Relaxed structures: Fm-3m Cu(111) on R3c LiNbO3(11-20)

15 cells of Cu(111) on 2 of LiNbO3(11-20), with [01-1] along [2-201]; the film is strained by +0.4% and −1.9% in the plane and +0.4% along its normal. The learned potential PET-MAD placed the film on the substrate, for up to three pairs of terminations. DFT then relaxed up to 6 Å on each side of the interface, with the rest of the substrate held and the rest of the film rigid, and the same atoms of each slab alone.

The interface (Cu90Li32Nb32O96), relaxed in r2SCAN+rVV10:
250
Lattice="0.6924 7.4553 0 -10.9407 0 0 0 0 44.8" pbc="T T F"
O -6.196 6.531 6.569
O -0.726 6.531 6.569
O -8.473 2.186 6.695
O -3.003 2.186 6.695
O -10.359 4.113 6.801
O -4.889 4.113 6.801
Li -8.11 0.301 7.311
Li -2.639 0.301 7.311
Li -7.414 3.794 7.337
Li -1.944 3.794 7.337
Nb -10.286 5.929 7.482
Nb -4.816 5.929 7.482
O -10.21 0.363 7.64
O -4.74 0.363 7.64
Nb -10.018 2.321 7.609
Nb -4.548 2.321 7.609
O -8.235 5.439 8.331
O -2.765 5.439 8.331
O -6.423 2.683 8.542
O -0.952 2.683 8.542
O -9.235 2.798 9.235
O -3.764 2.798 9.235
O -5.487 5.618 9.18
O -0.017 5.618 9.18
O -7.661 0.341 9.366
O -2.19 0.341 9.366
Nb -7.544 2.082 10.048
Nb -2.074 2.082 10.048
Nb -7.44 5.818 9.969
Nb -1.97 5.818 9.969
Li -5.211 3.826 10.128
Li 0.259 3.826 10.128
Li -4.908 7.361 10.202
Li 0.563 7.361 10.202
O -7.237 4.102 10.71
O -1.767 4.102 10.71
O -5.798 1.732 10.978
O -0.328 1.732 10.978
O -8.825 6.504 11.018
O -3.355 6.504 11.018
O -6.039 6.462 11.626
O -0.569 6.462 11.626
O -8.508 1.812 11.702
O -3.038 1.812 11.702
O -9.959 4.075 11.956
O -4.489 4.075 11.956
Li -8.202 0.002 12.62
Li -2.732 0.002 12.62
Nb -10.393 2.104 12.62
Nb -4.922 2.104 12.62
Li -7.856 3.73 12.62
Li -2.385 3.73 12.62
Nb -10.046 5.832 12.62
Nb -4.576 5.832 12.62
O -10.306 0.347 13.283
O -4.835 0.347 13.283
O -8.149 5.518 13.522
O -2.679 5.518 13.522
O -6.381 2.759 13.61
O -0.91 2.759 13.61
O -9.116 2.759 14.186
O -3.646 2.759 14.186
O -5.414 5.518 14.273
O 0.056 5.518 14.273
O -7.571 0.347 14.512
O -2.1 0.347 14.512
Li -10.937 0.002 15.176
Li -5.467 0.002 15.176
Nb -7.657 2.104 15.176
Nb -2.187 2.104 15.176
Li -10.591 3.73 15.176
Li -5.12 3.73 15.176
Nb -7.311 5.832 15.176
Nb -1.841 5.832 15.176
O -7.224 4.075 15.839
O -1.754 4.075 15.839
O -5.761 1.791 16.078
O -0.29 1.791 16.078
O -8.77 6.486 16.166
O -3.299 6.486 16.166
O -6.035 6.486 16.742
O -0.564 6.486 16.742
O -8.496 1.791 16.829
O -3.025 1.791 16.829
O -9.959 4.075 17.069
O -4.489 4.075 17.069
Li -8.202 0.002 17.732
Li -2.732 0.002 17.732
Nb -10.393 2.104 17.732
Nb -4.922 2.104 17.732
Li -7.856 3.73 17.732
Li -2.385 3.73 17.732
Nb -10.046 5.832 17.732
Nb -4.576 5.832 17.732
O -10.306 0.347 18.396
O -4.835 0.347 18.396
O -8.149 5.518 18.635
O -2.679 5.518 18.635
O -6.381 2.759 18.722
O -0.91 2.759 18.722
O -9.116 2.759 19.298
O -3.646 2.759 19.298
O -5.414 5.518 19.386
O 0.056 5.518 19.386
O -7.571 0.347 19.625
O -2.1 0.347 19.625
Li -10.937 0.002 20.288
Li -5.467 0.002 20.288
Nb -7.657 2.104 20.288
Nb -2.187 2.104 20.288
Li -10.591 3.73 20.288
Li -5.12 3.73 20.288
Nb -7.311 5.832 20.288
Nb -1.841 5.832 20.288
O -7.224 4.075 20.952
O -1.754 4.075 20.952
O -5.757 1.797 21.222
O -0.29 1.79 21.195
O -8.789 6.469 21.27
O -3.317 6.474 21.274
O -8.49 1.803 21.939
O -3.023 1.783 21.94
O -6.062 6.498 21.866
O -0.595 6.494 21.871
O -9.983 4.079 22.189
O -4.518 4.077 22.195
Li -8.234 0.051 22.811
Li -7.873 3.655 22.834
Nb -10.072 5.838 22.837
Nb -4.596 5.841 22.827
Li -2.744 0.036 22.854
Nb -10.394 2.115 22.866
Nb -4.864 2.1 22.875
Li -2.406 3.656 22.867
O -10.28 0.324 23.479
O -4.802 0.321 23.498
O -8.143 5.465 23.68
O -2.686 5.451 23.693
O -0.94 2.746 23.789
O -6.374 2.746 23.852
O -9.084 2.723 24.428
O -3.611 2.69 24.427
O -5.37 5.588 24.542
O 0.085 5.566 24.546
O -7.588 0.32 24.785
O -2.193 0.282 24.849
Li -10.81 0.009 25.338
Nb -1.876 5.827 25.303
Nb -7.329 5.859 25.28
Li -5.332 0.017 25.378
Nb -7.519 2.124 25.419
Li -10.565 3.602 25.397
Li -5.078 3.688 25.351
Nb -2.059 2.085 25.538
O -0.268 1.753 26.033
O -1.657 4.049 26.04
O -7.081 4.097 25.985
O -5.808 1.736 26.284
O -8.751 6.459 26.321
O -3.314 6.315 26.384
Cu -4.599 2.397 27.862
Cu -9.154 0.412 27.956
Cu -6.911 1.395 27.994
Cu -0.283 1.888 27.971
Cu -8.959 2.868 28.001
Cu -2.393 3.423 27.994
Cu -6.718 3.967 27.995
Cu -2.587 0.971 28.064
Cu -0.105 4.409 28.124
Cu -4.445 4.889 28.097
Cu -8.826 5.398 28.076
Cu 0.074 6.872 28.132
Cu -4.172 7.349 28.097
Cu -2.143 5.942 28.173
Cu -6.435 6.393 28.163
Cu -8.34 1.591 30.037
Cu -6.066 2.616 30.021
Cu -3.802 3.58 30.049
Cu -6.301 0.14 30.11
Cu -10.622 0.622 30.064
Cu -4.043 1.119 30.081
Cu -1.715 2.124 30.073
Cu -10.406 3.087 30.065
Cu -8.139 4.094 30.06
Cu -1.542 4.588 30.124
Cu -5.869 5.071 30.118
Cu -10.188 5.587 30.138
Cu -7.919 6.58 30.114
Cu -1.305 7.105 30.149
Cu -3.589 6.076 30.16
Cu -7.777 0.305 32.147
Cu -9.806 1.799 32.133
Cu -3.205 2.293 32.123
Cu -7.542 2.786 32.116
Cu -5.254 3.774 32.144
Cu -9.591 4.268 32.145
Cu -1.156 0.81 32.154
Cu -5.495 1.313 32.154
Cu -0.921 3.287 32.16
Cu -2.99 4.768 32.168
Cu -7.317 5.273 32.162
Cu -0.704 5.771 32.166
Cu -5.049 6.271 32.163
Cu -9.372 6.774 32.163
Cu -2.756 7.269 32.172
Cu -9.207 0.494 34.21
Cu -2.596 0.991 34.21
Cu -6.926 1.488 34.21
Cu -0.316 1.985 34.21
Cu -4.646 2.482 34.21
Cu -8.976 2.979 34.21
Cu -2.366 3.476 34.21
Cu -6.696 3.973 34.21
Cu -0.085 4.47 34.21
Cu -4.415 4.967 34.21
Cu -8.745 5.464 34.21
Cu -2.135 5.961 34.21
Cu -6.465 6.458 34.21
Cu 0.146 6.955 34.21
Cu -4.184 7.452 34.21
Cu -6.31 0.182 36.251
Cu -10.64 0.679 36.251
Cu -4.03 1.176 36.251
Cu -8.36 1.673 36.251
Cu -1.75 2.171 36.251
Cu -6.08 2.667 36.251
Cu -10.41 3.164 36.251
Cu -3.799 3.661 36.251
Cu -8.129 4.159 36.251
Cu -1.519 4.656 36.251
Cu -5.849 5.153 36.251
Cu -10.179 5.65 36.251
Cu -3.568 6.147 36.251
Cu -7.899 6.644 36.251
Cu -1.288 7.141 36.251
Cu -7.747 0.363 38.288
Cu -1.136 0.86 38.288
Cu -5.466 1.357 38.288
Cu -9.796 1.854 38.288
Cu -3.186 2.351 38.288
Cu -7.516 2.848 38.288
Cu -0.905 3.345 38.288
Cu -5.236 3.842 38.288
Cu -9.566 4.339 38.288
Cu -2.955 4.836 38.288
Cu -7.285 5.333 38.288
Cu -0.675 5.83 38.288
Cu -5.005 6.327 38.288
Cu -9.335 6.824 38.288
Cu -2.724 7.321 38.288

The strained slab of Fm-3m Cu(111) alone (Cu90), relaxed in r2SCAN+rVV10:
90
Lattice="0.6924 7.4553 0 -10.9407 0 0 0 0 24" pbc="T T F"
Cu -9.203 0.422 6.873
Cu -2.592 0.919 6.873
Cu -6.922 1.416 6.873
Cu -0.312 1.913 6.873
Cu -4.642 2.41 6.873
Cu -8.972 2.907 6.873
Cu -2.361 3.404 6.873
Cu -6.692 3.902 6.873
Cu -0.081 4.398 6.873
Cu -4.411 4.896 6.873
Cu -8.741 5.393 6.873
Cu -2.131 5.889 6.873
Cu -6.461 6.387 6.873
Cu 0.15 6.884 6.873
Cu -4.18 7.381 6.873
Cu -6.3 0.115 8.913
Cu -10.63 0.612 8.913
Cu -4.019 1.109 8.913
Cu -8.349 1.606 8.913
Cu -1.739 2.103 8.913
Cu -6.069 2.6 8.913
Cu -10.399 3.097 8.913
Cu -3.788 3.594 8.913
Cu -8.118 4.091 8.913
Cu -1.508 4.588 8.913
Cu -5.838 5.085 8.914
Cu -10.168 5.582 8.913
Cu -3.558 6.079 8.913
Cu -7.888 6.576 8.913
Cu -1.277 7.073 8.913
Cu -7.76 0.3 10.968
Cu -1.15 0.797 10.968
Cu -5.48 1.294 10.968
Cu -9.81 1.791 10.968
Cu -3.2 2.288 10.968
Cu -7.53 2.785 10.968
Cu -0.919 3.282 10.968
Cu -5.249 3.779 10.968
Cu -9.579 4.276 10.968
Cu -2.969 4.773 10.968
Cu -7.299 5.27 10.968
Cu -0.688 5.767 10.968
Cu -5.019 6.264 10.968
Cu -9.349 6.761 10.968
Cu -2.738 7.258 10.968
Cu -9.176 0.495 13.021
Cu -2.566 0.992 13.021
Cu -6.896 1.49 13.021
Cu -0.285 1.987 13.021
Cu -4.616 2.484 13.021
Cu -8.946 2.981 13.021
Cu -2.335 3.478 13.021
Cu -6.665 3.975 13.021
Cu -0.055 4.472 13.021
Cu -4.385 4.969 13.021
Cu -8.715 5.466 13.021
Cu -2.104 5.963 13.021
Cu -6.434 6.46 13.021
Cu 0.176 6.957 13.021
Cu -4.154 7.454 13.021
Cu -6.28 0.184 15.062
Cu -10.61 0.681 15.062
Cu -3.999 1.178 15.062
Cu -8.329 1.675 15.062
Cu -1.719 2.172 15.062
Cu -6.049 2.669 15.062
Cu -10.379 3.166 15.062
Cu -3.769 3.663 15.062
Cu -8.099 4.16 15.062
Cu -1.488 4.657 15.062
Cu -5.818 5.154 15.062
Cu -10.148 5.651 15.062
Cu -3.538 6.149 15.062
Cu -7.868 6.646 15.062
Cu -1.257 7.143 15.062
Cu -7.716 0.365 17.099
Cu -1.106 0.862 17.099
Cu -5.436 1.359 17.099
Cu -9.766 1.856 17.099
Cu -3.155 2.353 17.099
Cu -7.485 2.85 17.099
Cu -0.875 3.347 17.099
Cu -5.205 3.844 17.099
Cu -9.535 4.341 17.099
Cu -2.925 4.838 17.099
Cu -7.255 5.335 17.099
Cu -0.644 5.832 17.099
Cu -4.974 6.329 17.099
Cu -9.304 6.826 17.099
Cu -2.694 7.323 17.099

The interface (Cu90Li32Nb32O96), relaxed in r2SCAN+rVV10:
250
Lattice="0.6924 7.4553 0 -10.9407 0 0 0 0 46.08" pbc="T T F"
O -6.306 2.167 6.77
O -0.836 2.167 6.77
O -6.126 6.324 7.427
O -0.656 6.324 7.427
O -9.758 4.056 7.656
O -4.288 4.056 7.656
Nb -10.643 2.277 8.064
Nb -5.172 2.277 8.064
O -10.072 0.359 8.26
O -4.601 0.359 8.26
Nb -10.145 5.881 8.305
Nb -4.675 5.881 8.305
Li -7.466 7.313 8.396
Li -1.996 7.313 8.396
Li -7.951 3.81 8.516
Li -2.48 3.81 8.516
O -8.115 5.597 9.246
O -2.645 5.597 9.246
O -6.381 2.819 9.377
O -0.911 2.819 9.377
O -9.077 2.665 9.834
O -3.607 2.665 9.834
O -5.37 5.579 9.999
O 0.1 5.579 9.999
O -7.497 0.346 10.223
O -2.026 0.346 10.223
Li -10.578 3.649 10.847
Li -5.108 3.649 10.847
Nb -7.687 2.105 10.897
Nb -2.216 2.105 10.897
Nb -7.327 5.847 10.911
Nb -1.856 5.847 10.911
Li -4.879 7.437 11.058
Li 0.591 7.437 11.058
O -7.246 4.085 11.55
O -1.776 4.085 11.55
O -5.74 1.8 11.807
O -0.269 1.8 11.807
O -8.776 6.519 11.893
O -3.305 6.519 11.893
O -6.029 6.498 12.472
O -0.559 6.498 12.472
O -8.493 1.79 12.558
O -3.023 1.79 12.558
O -9.959 4.075 12.801
O -4.489 4.075 12.801
Li -8.202 0.002 13.464
Li -2.732 0.002 13.464
Nb -10.393 2.104 13.464
Nb -4.922 2.104 13.464
Li -7.856 3.73 13.464
Li -2.385 3.73 13.464
Nb -10.046 5.832 13.464
Nb -4.576 5.832 13.464
O -10.306 0.347 14.128
O -4.835 0.347 14.128
O -8.149 5.518 14.367
O -2.679 5.518 14.367
O -6.381 2.759 14.454
O -0.91 2.759 14.454
O -9.116 2.759 15.03
O -3.646 2.759 15.03
O -5.414 5.518 15.118
O 0.056 5.518 15.118
O -7.571 0.347 15.357
O -2.1 0.347 15.357
Li -10.937 0.002 16.02
Li -5.467 0.002 16.02
Nb -7.657 2.104 16.02
Nb -2.187 2.104 16.02
Li -10.591 3.73 16.02
Li -5.12 3.73 16.02
Nb -7.311 5.832 16.02
Nb -1.841 5.832 16.02
O -7.224 4.075 16.684
O -1.754 4.075 16.684
O -5.761 1.791 16.923
O -0.29 1.791 16.923
O -8.77 6.486 17.011
O -3.299 6.486 17.011
O -6.035 6.486 17.587
O -0.564 6.486 17.587
O -8.496 1.791 17.674
O -3.025 1.791 17.674
O -9.959 4.075 17.913
O -4.489 4.075 17.913
Li -8.202 0.002 18.577
Li -2.732 0.002 18.577
Nb -10.393 2.104 18.577
Nb -4.922 2.104 18.577
Li -7.856 3.73 18.577
Li -2.385 3.73 18.577
Nb -10.046 5.832 18.577
Nb -4.576 5.832 18.577
O -10.306 0.347 19.24
O -4.835 0.347 19.24
O -8.149 5.518 19.479
O -2.679 5.518 19.479
O -6.381 2.759 19.567
O -0.91 2.759 19.567
O -9.116 2.759 20.143
O -3.646 2.759 20.143
O -5.414 5.518 20.23
O 0.056 5.518 20.23
O -7.571 0.347 20.469
O -2.1 0.347 20.469
Li -10.937 0.002 21.133
Li -5.467 0.002 21.133
Nb -7.657 2.104 21.133
Nb -2.187 2.104 21.133
Li -10.591 3.73 21.133
Li -5.12 3.73 21.133
Nb -7.311 5.832 21.133
Nb -1.841 5.832 21.133
O -7.224 4.075 21.797
O -1.754 4.075 21.797
O -5.755 1.809 22.031
O -0.295 1.763 22.014
O -8.777 6.457 22.136
O -3.296 6.508 22.109
O -6.04 6.516 22.692
O -0.567 6.473 22.736
O -8.462 1.799 22.809
O -3.01 1.783 22.795
O -4.523 4.101 22.983
O -9.965 4.05 23.085
Li -7.861 3.737 23.605
Li -7.554 7.431 23.599
Nb -10.446 2.063 23.688
Nb -4.872 2.111 23.67
Nb -10.066 5.816 23.736
Nb -4.559 5.844 23.655
Li -2.348 3.655 23.82
Li -2.029 7.449 23.764
O -4.777 0.371 24.343
O -10.266 0.291 24.389
O -8.104 5.502 24.578
O -2.664 5.553 24.571
O -0.896 2.622 24.688
O -6.37 2.726 24.708
O -3.678 2.904 25.167
O -9.224 2.739 25.347
O -5.367 5.612 25.33
O 0.026 5.503 25.407
O -7.374 0.359 25.908
O -2.128 0.306 25.988
Li 0.08 3.616 26.146
Li -5.145 3.872 26.084
Nb -7.679 2.245 26.18
Nb -7.329 5.895 26.233
Li 0.616 7.313 26.232
Li -4.646 7.367 26.243
Nb -1.94 5.669 26.303
Nb -2.829 1.947 26.614
O -1.855 3.841 26.814
O -6.975 4.076 26.867
O -4.535 1.478 27.143
O -8.824 6.427 27.099
O -3.429 6.11 27.256
O -8.302 2.041 27.916
Cu -2.322 3.886 29.039
Cu -6.661 4.43 29.017
Cu -4.395 5.446 28.998
Cu -4.832 0.499 29.098
Cu -4.577 2.95 29.124
Cu -0.104 4.949 29.134
Cu -8.755 5.93 29.061
Cu -2.088 6.425 29.138
Cu 0.093 7.415 29.146
Cu -9.261 0.903 29.223
Cu -2.515 1.458 29.239
Cu -0.316 2.413 29.157
Cu -9.049 3.484 29.171
Cu -6.418 6.887 29.173
Cu -6.848 1.919 29.268
Cu -5.259 4.25 31.084
Cu -2.979 5.214 31.115
Cu -7.321 5.718 31.133
Cu -4.988 6.729 31.139
Cu -3.429 0.26 31.191
Cu -7.763 0.739 31.231
Cu -5.46 1.756 31.195
Cu -9.806 2.25 31.218
Cu -3.184 2.758 31.196
Cu -7.532 3.26 31.192
Cu -0.929 3.741 31.177
Cu -9.584 4.742 31.155
Cu -0.71 6.223 31.198
Cu -9.361 7.207 31.183
Cu -1.125 1.248 31.253
Cu -6.289 0.562 33.241
Cu -4.014 1.568 33.243
Cu -8.343 2.067 33.249
Cu -6.059 3.066 33.228
Cu -10.399 3.558 33.238
Cu -3.803 4.057 33.22
Cu -8.123 4.551 33.239
Cu -1.524 5.042 33.231
Cu -5.841 5.54 33.185
Cu -10.177 6.028 33.228
Cu -3.558 6.523 33.228
Cu -7.885 7.014 33.243
Cu -1.97 0.069 33.255
Cu -10.616 1.063 33.269
Cu -1.744 2.563 33.252
Cu -4.869 0.377 35.294
Cu -9.199 0.874 35.294
Cu -2.588 1.371 35.294
Cu -6.918 1.868 35.294
Cu -0.308 2.365 35.294
Cu -4.638 2.862 35.294
Cu -8.968 3.359 35.294
Cu -2.357 3.856 35.294
Cu -6.687 4.353 35.294
Cu -0.077 4.85 35.294
Cu -4.407 5.347 35.294
Cu -8.737 5.844 35.294
Cu -2.127 6.341 35.294
Cu -6.457 6.838 35.294
Cu 0.154 7.335 35.294
Cu -3.435 0.191 37.335
Cu -7.765 0.688 37.335
Cu -1.155 1.185 37.335
Cu -5.485 1.682 37.335
Cu -9.815 2.179 37.335
Cu -3.204 2.676 37.335
Cu -7.534 3.173 37.335
Cu -0.924 3.67 37.335
Cu -5.254 4.167 37.335
Cu -9.584 4.665 37.335
Cu -2.974 5.162 37.335
Cu -7.304 5.658 37.335
Cu -0.693 6.155 37.335
Cu -5.023 6.653 37.335
Cu -9.353 7.15 37.335
Cu -1.999 0.011 39.372
Cu -6.329 0.508 39.372
Cu -10.659 1.005 39.372
Cu -4.048 1.502 39.372
Cu -8.378 1.999 39.372
Cu -1.768 2.496 39.372
Cu -6.098 2.993 39.372
Cu -10.428 3.49 39.372
Cu -3.818 3.987 39.372
Cu -8.148 4.484 39.372
Cu -1.537 4.981 39.372
Cu -5.867 5.478 39.372
Cu -10.197 5.975 39.372
Cu -3.587 6.472 39.372
Cu -7.917 6.969 39.372
